Relaxed structures: amorphous Si53Sr21Y19Ca7 oxynitride with 17% N

A learned potential made each cell by melting and quenching, and DFT then relaxed it at 0 K.

A cell of the glass, with its volume free (Ca3N10O50Si21Sr8Y8), relaxed in r2SCAN+rVV10:
100
Lattice="11.1396 0 0 0 11.1396 0 0 0 11.1396" pbc="T T T"
Sr 1.449 8.898 0.166
O 7.09 3.436 0.268
Y 7.934 7.616 0.331
Si 4.573 9.018 0.262
N 4.522 2.334 0.539
Sr 2.115 4.166 0.618
O 0.476 6.096 0.606
Si 11.079 1.151 0.891
O 1.283 2.017 0.867
Si 6.704 4.971 0.853
O 5.886 8.47 1.035
O 3.591 9.931 1.232
O 0.451 10.783 1.326
O 6.349 0.361 1.351
O 9.947 8.136 1.373
O 5.227 4.728 1.598
Y 2.855 0.847 1.826
N 7.798 5.602 1.945
Si 11.036 7.027 1.865
O 10.02 1.642 2.022
Si 4.713 3.158 2.02
Ca 7.734 1.931 2.23
O 1.174 7.769 2.469
N 3.186 3.154 2.698
O 10.435 5.922 2.894
Y 10.284 10.04 2.925
Sr 5.757 9.847 3.074
O 8.216 10.728 3.068
O 5.809 2.745 3.156
Si 8.893 5.463 3.189
O 1.377 0.892 3.703
Sr 5.955 5.572 3.757
O 8.957 4 3.859
O 3.962 0.301 3.981
Y 10.729 2.477 4.145
Si 2.683 3.526 4.257
O 1.152 4.061 4.252
O 8.319 6.544 4.349
O 5.541 7.789 4.34
O 10.311 8.429 4.346
Si 8.21 0.21 4.605
O 7.789 1.796 4.626
Sr 1.174 6.737 4.736
Si 2.602 0.807 4.789
O 3.537 4.927 4.803
O 9.849 0.183 4.868
Y 5.498 1.631 5.249
Si 9.319 7.533 5.277
N 3.013 2.316 5.44
N 6.918 10.621 5.399
O 3.422 8.386 5.704
Si 4.976 7.873 5.806
O 5.778 3.938 5.867
O 2.145 10.807 5.886
O 10.284 6.452 6.038
O 10.313 2.985 6.133
Y 8.351 3.668 6.155
Si 4.424 4.76 6.175
O 4.861 6.343 6.493
N 8.612 8.505 6.458
Si 2.483 9.396 6.628
Ca 10.593 10.189 6.646
Si 7.272 9.557 6.669
O 1.127 8.555 6.815
O 5.894 8.608 6.926
O 5.387 0.969 7.449
O 3.454 4.432 7.405
Sr 1.012 3.03 7.624
O 7.821 2.213 7.73
O 8.339 5.104 7.829
O 0.101 0.825 7.928
O 3.298 9.628 7.977
Y 9.559 6.911 8.114
N 7.615 10.57 8.068
Si 6.858 1.008 8.207
Sr 6.334 6.258 8.589
Sr 2.668 7.042 8.615
Y 3.725 0.325 9.014
O 3.007 2.384 8.963
Si 3.794 3.824 8.975
O 10.127 9.983 9.2
N 5.429 3.771 9.273
O 0.375 6.774 9.262
N 8.091 8.079 9.312
Si 8.446 9.692 9.3
Si 0.046 0.163 9.374
Ca 8.763 3.62 9.528
O 0.029 4.13 9.842
O 2.987 4.981 9.762
N 6.499 1.266 9.899
O 1.541 10.871 9.853
Si 10.911 5.655 10.298
O 9.316 5.847 10.399
O 5.216 10.208 10.37
O 10.424 1.107 10.516
Si 5.745 2.707 10.522
O 3.643 8.038 10.54
O 6.535 6.042 10.843
O 7.946 10.255 10.797
Si 6.525 11.082 10.984

A cell of the glass, with its volume free (Ca3N11O50Si22Sr9Y7), relaxed in r2SCAN+rVV10:
102
Lattice="11.2386 0 0 0 11.2386 0 0 0 11.2386" pbc="T T T"
Si 6.361 10.496 0.049
N 0.027 5.904 0.136
O 2.708 6.154 0.128
O 9.089 7.448 0.137
Si 4.082 0.93 0.299
N 3.518 10.456 0.39
Ca 8.666 2.985 0.54
O 0.912 11.234 0.692
N 4.444 4.221 0.769
Si 1.482 5.364 0.898
N 1.846 3.699 1.004
Si 6.079 4.404 1.048
Si 9.884 6.397 1.151
O 4.294 8.123 1.546
O 9.063 5.094 1.618
Sr 7.124 7.815 1.561
O 5.934 10.129 1.628
O 6.812 3.165 1.746
Si 3.377 3.26 1.662
O 9.725 1.434 1.843
N 3.774 1.635 1.782
Si 4.266 9.73 1.826
Sr 10.409 9.961 1.839
O 6.153 5.742 2.003
N 10.421 7.417 2.395
O 1.512 5.957 2.459
Y 3.969 6.11 2.47
Sr 5.988 1.258 3.065
O 3.858 10.292 3.242
Sr 1.796 0.891 3.311
O 3.571 3.851 3.275
Si 9.231 1.23 3.37
Si 0.267 6.616 3.396
O 8.849 10.864 3.567
O 0.775 10.065 3.667
Sr 8.436 4.606 3.914
O 8.073 2.175 3.954
O 7.132 8.201 4.078
O 10.568 1.596 4.294
O 4.71 6.871 4.304
O 10.774 5.622 4.448
O 1.182 7.554 4.371
O 4.225 1.651 4.817
Si 3.647 3.177 4.793
Si 0.926 9.075 4.912
Si 6.007 7.498 5.014
O 2.069 3.09 5.261
Y 8.55 9.479 5.266
Sr 4.078 10.482 5.617
O 10.686 8.948 5.714
O 4.546 4.042 5.772
O 6.728 6.165 5.767
Si 10.696 1.343 5.897
N 1.025 0.705 6.15
N 2.013 9.292 6.206
O 6.949 10.748 6.228
O 5.479 8.388 6.258
O 9.022 5.138 6.44
Y 10.897 6.537 6.499
Si 1.531 2.28 6.607
N 9.515 0.402 6.676
O 11.108 2.805 6.708
Sr 4.285 6.061 6.911
Si 7.92 6.22 6.91
O 1.922 6.533 6.905
O 8.617 7.678 6.89
Si 7.869 0.494 7.153
Ca 5.099 2.421 7.256
O 7.264 1.959 7.353
Si 2.098 8.083 7.39
Y 0.207 10.362 7.566
N 2.593 2.315 7.882
O 4.261 0.163 8.043
Sr 9.071 3.326 8.072
O 0.649 8.3 8.18
Ca 5.775 9.573 8.152
O 7.314 5.658 8.34
O 3.399 8.236 8.36
O 7.747 10.898 8.631
O 5.128 4.231 8.724
Si 3.045 0.959 8.804
O 10.518 6.05 8.764
Si 6.144 5.294 9.448
O 1.83 11.058 9.357
O 1.189 4.321 9.477
O 10.088 10.024 9.569
O 5.247 6.579 9.766
Si 11.04 5.002 9.895
Si 8.855 11.057 9.855
O 9.333 1.33 9.993
Y 3.238 3.984 9.997
Y 10.806 7.938 10.02
O 9.99 3.835 10.194
N 3.355 1.724 10.275
O 5.817 9.284 10.388
Y 3.73 7.944 10.532
Sr 0.45 2.051 10.787
O 6.853 4.65 10.787
O 1.497 8.836 10.842
Si 1.894 10.399 10.981
O 5.721 0.743 11.15
O 8.006 10.553 11.216

A cell of the glass, with its volume free (Ca3N10O50Si21Sr8Y8), relaxed in r2SCAN+rVV10:
100
Lattice="11.1317 0 0 0 11.1317 0 0 0 11.1317" pbc="T T T"
O 0.449 10.193 0.136
O 8.136 0.415 0.239
O 1.197 1.498 0.439
Si 5.075 2.799 0.35
N 2.165 8.133 0.606
Ca 5.308 10.694 0.556
Si 7.899 3.567 0.662
N 4.52 4.444 0.653
O 7.213 5.113 0.736
O 10.501 7.893 0.662
O 4.145 1.649 0.978
Si 0.654 8.802 1.017
N 6.59 2.585 1.092
O 0.756 4.318 1.106
Si 10.373 4.904 1.372
Si 5.746 5.186 1.577
N 9.333 3.531 1.656
O 5.172 6.705 1.73
O 7.322 8.237 1.699
Si 8.103 0.146 1.915
O 9.248 10.102 2.047
Sr 2.267 2.802 2.259
Si 5.883 8.016 2.334
O 4.729 9.173 2.317
O 6.564 11.072 2.396
Y 9.258 7.912 2.604
O 10.212 5.88 2.651
O 0.604 9.021 2.65
Y 2.806 8.156 2.901
N 8.651 1.264 3.022
O 5.922 4.578 3.061
Si 9.448 2.715 3.158
Y 6.507 2.463 3.338
Y 10.705 0.015 3.527
N 11.03 2.323 3.655
O 2.909 6.192 3.768
O 1.737 0.177 3.863
O 5.945 7.771 4.004
O 8.468 3.532 4.244
O 8.29 6.736 4.41
Ca 5.69 10.202 4.385
O 1.338 4.249 4.599
O 3.026 9.164 4.837
O 4.483 3.001 4.863
N 7.916 9.305 4.912
Y 9.835 5.348 5.031
Si 1.89 5.757 4.953
Si 0.521 2.903 5.119
Sr 5.019 5.507 5.135
O 0.559 6.668 5.126
Si 7.239 7.762 5.113
Si 2.463 10.672 5.133
O 6.265 1.198 5.284
O 3.883 0.365 5.434
Si 4.778 1.699 5.739
O 9.955 11.102 5.705
O 1.52 2.056 6.058
O 10.426 3.344 6.106
Si 8.884 9.916 6.123
Sr 8.321 2.068 6.334
O 2.751 5.749 6.333
O 6.477 7.29 6.469
O 1.678 10.552 6.567
O 9.749 8.739 6.881
Sr 1.463 8.077 6.985
O 9.357 6.012 7.056
O 7.989 10.698 7.263
O 4.61 1.884 7.391
O 6.7 3.508 7.516
Y 0.198 1.094 7.596
O 5.434 10.044 7.649
Sr 2.557 3.705 7.694
Si 9.555 7.398 7.861
Ca 3.356 10.753 8.126
Si 6.746 10.693 8.334
Si 5.827 2.509 8.429
O 0.544 2.969 8.708
O 10.931 7.473 8.695
O 8.256 7.573 8.84
Y 5.967 7.94 8.765
N 6.761 1.155 8.974
O 2.737 8.647 8.975
Sr 7.977 5.113 9.065
O 1.462 0.361 9.151
O 9.567 0.862 9.206
O 3.016 5.168 9.521
O 5.591 5.881 9.467
O 7.018 9.761 9.616
N 4.981 3.16 9.733
Si 8.206 1.381 9.987
Si 4.483 4.846 10.072
N 8.459 3.008 10.279
Sr 9.291 9.4 10.317
Sr 1.034 6.247 10.357
Si 3.164 8.829 10.536
Y 10.826 2.912 10.591
O 4.761 8.641 10.59
Si 1.56 0.172 10.749
O 9.984 5.219 10.936
O 3.039 10.534 10.85

A cell of the glass, with its volume free (Ca2N10O50Si21Sr9Y8), relaxed in r2SCAN+rVV10:
100
Lattice="11.1702 0 0 0 11.1702 0 0 0 11.1702" pbc="T T T"
O 8.723 8.175 0.14
O 1.438 4.578 0.34
Ca 3.726 7.366 0.278
O 0.134 9 0.374
Sr 7.029 9.984 0.383
O 8.808 0.801 0.551
O 1.771 1.776 0.778
O 4.969 5.606 0.844
Y 1.635 10.624 0.837
O 4.602 2.464 0.892
Si 4.957 0.898 0.957
O 10.385 2.862 1.161
O 8.638 5.196 1.224
Si 9.979 8.565 1.163
N 3.767 10.968 1.394
Y 3.395 4.225 1.467
O 5.17 8.617 1.614
Si 0.501 2.065 1.726
Ca 10.866 5.157 1.801
Si 9.585 0.262 1.875
Sr 7.668 2.907 1.91
O 9.191 9.832 1.897
N 0.058 0.459 2.187
O 6.174 0.578 2.15
O 2.604 6.167 2.316
O 10.189 7.459 2.297
Si 4.077 9.61 2.353
N 2.53 8.927 2.639
Sr 5.923 6.465 2.828
O 1.053 3.006 3.001
O 5.905 3.993 3.127
O 8.825 0.909 3.225
Si 2.587 7.364 3.409
O 3.466 3.419 3.688
Si 5.78 0.288 3.79
O 4.814 10.1 3.792
Si 5.051 3.186 4.217
O 10.458 5.351 4.151
Si 2.003 3.064 4.326
O 3.99 7.311 4.294
Sr 0.92 10.325 4.417
O 7.478 6.962 4.518
N 1.27 7.132 4.547
Y 9.662 7.478 4.451
Si 8.631 0.011 4.585
N 5.244 1.6 4.569
O 7.065 10.766 4.593
O 9.543 9.855 4.693
O 1.979 1.617 5.133
Si 0.572 5.538 5.123
N 1.554 4.203 5.445
O 5.151 4.116 5.617
O 9.018 0.911 5.904
Y 4.337 8.819 5.878
O 3.005 10.544 5.919
Si 7.271 6.763 6.121
Si 1.14 7.606 6.236
O 0.285 8.957 6.442
Si 2.605 0.799 6.473
O 7.463 5.134 6.539
O 7.094 2.545 6.637
O 8.711 7.327 6.629
N 0.195 6.226 6.659
Si 6.323 3.967 6.754
N 5.915 7.365 6.883
O 2.616 7.738 6.929
Si 8.594 2.001 7.108
O 1.106 0.625 7.246
Sr 3.457 5.419 7.226
Y 0.658 3.007 7.313
Sr 9.212 9.67 7.367
O 3.466 1.679 7.487
N 9.682 3.201 7.487
Y 9.557 5.53 7.922
O 5.187 9.602 7.953
O 5.523 4.086 8.13
Sr 5.763 0.786 8.2
O 8.25 1.061 8.408
Si 5.842 8.173 8.397
O 1.501 4.405 8.67
Si 0.706 0.315 8.863
O 9.84 7.624 8.995
O 10.598 10.572 8.986
Sr 0.885 8.461 9.143
O 7.341 8.646 9.124
O 0.464 1.852 9.343
O 5.086 7.252 9.506
O 1.934 10.835 9.719
N 7.819 6.052 9.787
Si 8.456 7.586 9.805
Sr 3.037 2.061 9.963
O 9.953 4.525 10.045
O 2.107 6.667 9.99
Y 9.513 2.244 10.052
O 3.554 4.444 10.118
Si 2.008 5.064 10.08
Y 5.743 5.057 10.099
O 5.567 0.543 10.646
O 7.6 3.55 10.65
Si 8.565 4.908 10.814

A cell of the glass, with its volume free (Ca3N10O50Si21Sr8Y8), relaxed in r2SCAN+rVV10:
100
Lattice="11.121 0 0 0 11.121 0 0 0 11.121" pbc="T T T"
O 2.919 0.239 0.112
O 10.806 4.71 0.09
O 6.506 4.163 0.188
Si 6.852 2.6 0.38
O 6.218 10.598 0.412
Y 6.08 8.412 0.649
O 0.536 2.353 0.67
Y 0.877 0.095 1.044
O 4.018 8.167 1.134
Si 2.869 4.203 1.276
Y 10.85 6.604 1.323
O 9.892 10.291 1.447
Ca 4.6 0.841 1.545
N 3.887 5.464 1.688
O 8.576 7.855 1.778
O 6.52 2.222 1.94
O 3.767 2.934 1.88
O 1.757 7.022 1.857
Ca 8.56 1.068 2.142
Si 3.392 7.008 2.108
Si 0.279 2.882 2.207
O 6.207 6.824 2.165
O 1.506 4.038 2.408
Y 5.731 4.413 2.442
O 8.061 5.223 2.428
Si 9.355 9.225 2.571
N 9.836 3.013 2.681
Si 7.688 6.809 2.766
O 1.575 10.101 2.752
O 0.909 1.594 3.026
O 10.4 5.584 3.244
Si 9.27 4.431 3.326
N 10.595 8.364 3.365
N 8.144 9.929 3.499
O 3.729 7.193 3.721
O 4.318 1.062 3.814
Y 2.718 2.485 3.892
Si 0.747 9.377 3.905
O 7.748 7.142 4.332
O 4.356 9.667 4.29
Sr 1.304 5.926 4.536
O 8.49 1.189 4.669
O 8.472 4.144 4.704
O 1.889 8.511 4.817
N 5.822 3.948 4.875
Si 3.556 8.354 4.859
Si 7.887 10.799 4.878
Si 4.71 11.111 4.911
O 3.064 4.275 5.021
O 0.034 10.173 5.152
O 6.3 0.105 5.28
Sr 10.827 1.524 5.388
Y 9.404 8.314 5.589
Y 7.349 2.629 5.777
Si 4.456 4.1 5.873
O 2.074 1.808 5.951
O 0.047 4.114 6.011
Y 7.114 5.777 5.986
O 9.389 6.17 6.13
O 8.348 10.12 6.283
O 4.038 0.188 6.403
N 4.004 8.158 6.445
O 4.766 5.584 6.565
Si 9.958 4.822 6.801
O 2.133 6.226 6.902
Si 3.241 1.54 7.066
Sr 1.517 9.628 7.134
N 4.208 2.954 7.165
O 8.73 3.789 7.21
Si 3.657 6.694 7.216
O 7.36 7.658 7.246
Ca 1.676 4.123 7.537
Sr 5.879 9.565 7.498
O 10.956 0.642 7.602
O 10.525 8.249 7.732
O 10.616 5.509 8.232
N 2.439 0.948 8.499
O 6.924 5.433 8.499
Si 7.312 6.979 8.742
O 3.959 6.514 8.786
Si 10.384 7.054 8.85
Si 0.683 1.262 8.852
Sr 9.451 10.351 8.874
O 7.221 0.011 9.002
N 0.373 2.9 9.15
O 2.523 9.466 9.327
O 4.715 10.853 9.346
Sr 4.837 4.346 9.449
O 8.827 7.003 9.409
Sr 8.92 4.065 9.738
O 6.427 7.923 9.722
Si 3.082 10.928 9.669
O 0.293 0.2 10.046
Si 6.089 0.245 10.087
O 0.094 7.343 10.205
Sr 2.506 7.352 10.379
O 5.73 1.808 10.528
Si 0.779 3.601 10.628
N 2.362 4.195 10.797
O 8.31 2.092 11.11

A cell of the glass, with its volume free (Ca3N11O50Si22Sr9Y7), relaxed in r2SCAN+rVV10:
102
Lattice="11.3059 0 0 0 11.3059 0 0 0 11.3059" pbc="T T T"
O 6.621 3.137 0.205
O 0.118 4.03 0.321
O 2.697 10.557 0.402
O 0.091 0.25 0.466
Si 1.283 5.157 0.532
O 2.693 4.447 0.993
O 7.83 7.206 1.191
O 5.596 9.302 1.401
N 8.751 4.313 1.622
Ca 0.304 9.491 1.623
Si 7.261 3.618 1.663
O 0.807 6.212 1.69
Sr 10.522 2.183 1.827
Ca 5.229 7.098 1.877
O 2.881 7.923 1.954
Y 7.662 9.476 2.014
O 6.145 4.795 2.337
Sr 3.653 10.158 2.641
O 1.584 2.06 2.693
Si 1.824 6.993 2.729
O 8.291 0.223 2.75
O 9.719 8.757 2.791
N 6.826 2.515 2.93
Y 8.501 6.101 3.014
Y 2.922 3.71 3.17
O 1.258 10.728 3.163
O 0.732 7.969 3.513
O 7.132 7.884 3.738
Si 1.653 0.837 3.774
Si 7.542 1.214 3.767
Si 6.277 3.913 3.837
N 2.484 5.869 3.784
Si 10.509 8.195 4.072
O 4.811 7.018 4.261
O 3.19 0.751 4.378
O 4.805 3.661 4.395
O 5.193 9.568 4.505
N 7.618 4.588 4.629
O 9.941 6.753 4.561
Si 5.894 8.157 4.742
N 10.497 3.781 4.787
O 6.614 0.492 4.879
O 8.573 1.923 4.944
O 0.537 1.263 4.952
Si 3.439 6.509 5.029
O 1.877 3.544 5.066
Si 8.889 3.565 5.192
O 10.507 9.146 5.38
Si 0.448 2.863 5.455
O 2.458 7.736 5.612
Sr 0.589 5.768 5.694
Y 4.648 11.241 5.882
N 3.765 5.582 6.341
O 6.232 7.845 6.356
Sr 3.852 3.151 6.597
Y 7.934 0.417 6.799
O 8.645 3.828 6.835
Si 10.704 8.958 7.007
O 0.496 2.83 7.075
Si 2.541 8.489 7.088
N 3.968 9.354 7.104
Sr 8.137 6.319 7.15
O 6.506 10.207 7.232
Sr 0.563 0.386 7.282
O 3.043 0.907 7.297
O 5.89 1.418 7.385
Si 5.539 8.947 7.465
N 1.031 9.129 7.478
O 10.3 7.462 7.579
O 9.781 10.197 7.591
Si 3.666 5.854 7.952
O 9.409 1.614 8.076
Si 9.167 3.203 8.244
O 2.711 7.214 8.258
O 5.242 5.906 8.603
O 3.086 4.524 8.663
Si 3.213 0.806 8.907
O 10.231 4.234 8.88
Si 5.616 1.042 8.964
O 5.71 8.411 9.005
O 4.509 11.083 9.23
O 4.296 2.101 9.333
O 7.875 3.469 9.296
Sr 1.097 3.351 9.351
Y 0.489 7.628 9.469
N 1.715 0.756 9.609
Si 5.991 6.923 9.686
N 7.647 6.689 9.816
N 6.975 0.886 9.868
Sr 9.51 11.114 10.078
O 1.4 5.903 10.411
Si 7.631 2.282 10.46
O 0.671 9.512 10.471
Sr 4.487 4.304 10.65
O 10.02 7.041 10.845
Ca 4.414 9.331 10.821
Y 9.43 4.839 10.875
Si 1.366 11.003 10.893
O 5.033 6.838 10.985
Si 8.469 7.619 11.019
O 9.088 2.094 11.101
O 8.488 9.248 11.167
